Relaxed structures: Fm-3m CaF2(110) on Pm-3m K3AuO(110)

2 cells of CaF2(110) on 1 of K3AuO(110), with [001] along [001]; the film is strained by −4.5% and −4.5% in the plane and +4.0% along its normal. The learned potential PET-MAD placed the film on the substrate, for up to three pairs of terminations. DFT then relaxed up to 6 Å on each side of the interface, with the rest of the substrate held and the rest of the film rigid, and the same atoms of each slab alone.

The interface (6 Au, 20 Ca, 40 F, 18 K and 6 O atoms), relaxed in r2SCAN+rVV10:
90
Lattice="5.1855 0 0 0 7.3334 0 0 0 56" pbc="T T F"
K 2.588 2.063 7.578
K 0.002 6.961 8.942
O 2.59 0.08 8.971
Au 5.181 3.418 9.216
K 2.59 5.343 10.633
K 2.592 1.646 11.021
Au 0 0 12.648
K 0 3.667 12.648
O 2.593 3.667 12.648
K 2.593 1.833 14.481
K 2.593 5.5 14.481
K 0 0 16.314
O 2.593 0 16.314
Au 0 3.667 16.314
K 2.593 1.833 18.148
K 2.593 5.5 18.148
Au 0 0 19.981
K 0 3.667 19.981
O 2.593 3.667 19.981
K 2.593 1.833 21.814
K 2.593 5.5 21.814
K 5.184 0.129 23.538
Au 0.004 3.659 23.525
O 2.59 7.332 23.701
K 2.609 5.275 25.173
K 2.578 1.815 25.783
Au 5.154 7.199 26.7
O 2.595 3.565 27.987
K 2.55 5.975 28.112
K 0.006 2.842 28.282
Ca 2.612 3.679 30.277
F 3.901 5.638 30.345
F 1.288 1.839 30.423
F 3.943 1.849 30.428
F 1.324 5.641 30.365
Ca 2.622 0.113 30.752
Ca 0.026 5.543 32.338
Ca 0.026 1.938 32.406
F 1.363 3.742 32.365
F 3.874 3.745 32.366
F 1.332 0.071 32.521
F 3.909 0.069 32.52
F 1.29 1.921 34.412
F 3.949 1.92 34.41
Ca 2.619 3.748 34.387
F 1.283 5.562 34.402
F 3.954 5.562 34.403
Ca 2.619 0.068 34.469
F 1.358 0.076 36.401
F 3.88 0.076 36.401
Ca 0.027 1.91 36.402
F 1.358 3.743 36.401
F 3.88 3.742 36.401
Ca 0.027 5.577 36.402
Ca 2.62 0.076 38.398
F 1.288 1.909 38.398
F 3.951 1.91 38.397
Ca 2.62 3.743 38.398
F 1.288 5.576 38.398
F 3.951 5.576 38.397
F 1.358 0.076 40.393
F 3.88 0.076 40.394
Ca 0.027 1.91 40.394
F 1.358 3.743 40.393
F 3.88 3.742 40.394
Ca 0.027 5.577 40.394
Ca 2.62 0.076 42.39
F 1.288 1.909 42.39
F 3.951 1.91 42.389
Ca 2.62 3.743 42.39
F 1.288 5.576 42.39
F 3.951 5.576 42.389
F 1.364 0.075 44.393
F 3.877 0.075 44.394
Ca 0.028 1.908 44.367
F 1.364 3.741 44.393
F 3.877 3.741 44.394
Ca 0.028 5.575 44.367
F 1.29 1.907 46.359
F 3.947 1.907 46.362
F 1.29 5.574 46.359
F 3.947 5.574 46.362
Ca 2.619 0.074 46.453
Ca 2.619 3.741 46.453
Ca 0.027 1.906 48.226
Ca 0.027 5.573 48.226
F 1.316 0.073 48.406
F 3.925 0.072 48.412
F 1.316 3.74 48.406
F 3.925 3.739 48.412

The strained slab of Fm-3m CaF2(110) alone (20 Ca and 40 F atoms), relaxed in r2SCAN+rVV10:
60
Lattice="5.1855 0 0 0 7.3334 0 0 0 32" pbc="T T F"
F 1.334 1.916 7.009
F 3.913 1.916 7.009
F 1.334 5.583 7.009
F 3.913 5.583 7.009
Ca 2.623 0.083 7.174
Ca 2.623 3.75 7.174
F 1.357 0.083 9.043
F 3.888 0.083 9.044
Ca 0.03 1.917 8.956
F 1.357 3.75 9.043
F 3.888 3.75 9.044
Ca 0.03 5.583 8.956
Ca 2.623 0.084 11.035
F 1.289 1.917 11.007
F 3.956 1.917 11.007
Ca 2.623 3.751 11.035
F 1.289 5.584 11.007
F 3.956 5.584 11.007
F 1.361 0.085 13.005
F 3.883 0.084 13.005
Ca 0.03 1.918 13.005
F 1.361 3.751 13.005
F 3.883 3.751 13.005
Ca 0.03 5.585 13.005
Ca 2.623 0.085 15.001
F 1.29 1.918 15.001
F 3.954 1.918 15.001
Ca 2.623 3.752 15.001
F 1.29 5.584 15.001
F 3.954 5.585 15.001
F 1.361 0.085 16.997
F 3.883 0.084 16.997
Ca 0.03 1.918 16.997
F 1.361 3.751 16.997
F 3.883 3.751 16.997
Ca 0.03 5.585 16.997
Ca 2.623 0.085 18.993
F 1.29 1.918 18.993
F 3.954 1.918 18.993
Ca 2.623 3.752 18.993
F 1.29 5.584 18.993
F 3.954 5.585 18.993
F 1.367 0.083 20.997
F 3.88 0.083 20.997
Ca 0.03 1.917 20.971
F 1.367 3.75 20.997
F 3.88 3.75 20.997
Ca 0.03 5.583 20.971
F 1.293 1.916 22.963
F 3.95 1.915 22.965
F 1.293 5.582 22.963
F 3.95 5.582 22.965
Ca 2.622 0.082 23.056
Ca 2.622 3.749 23.056
Ca 0.03 1.915 24.829
Ca 0.03 5.581 24.829
F 1.319 0.082 25.01
F 3.928 0.081 25.015
F 1.319 3.748 25.01
F 3.928 3.747 25.015
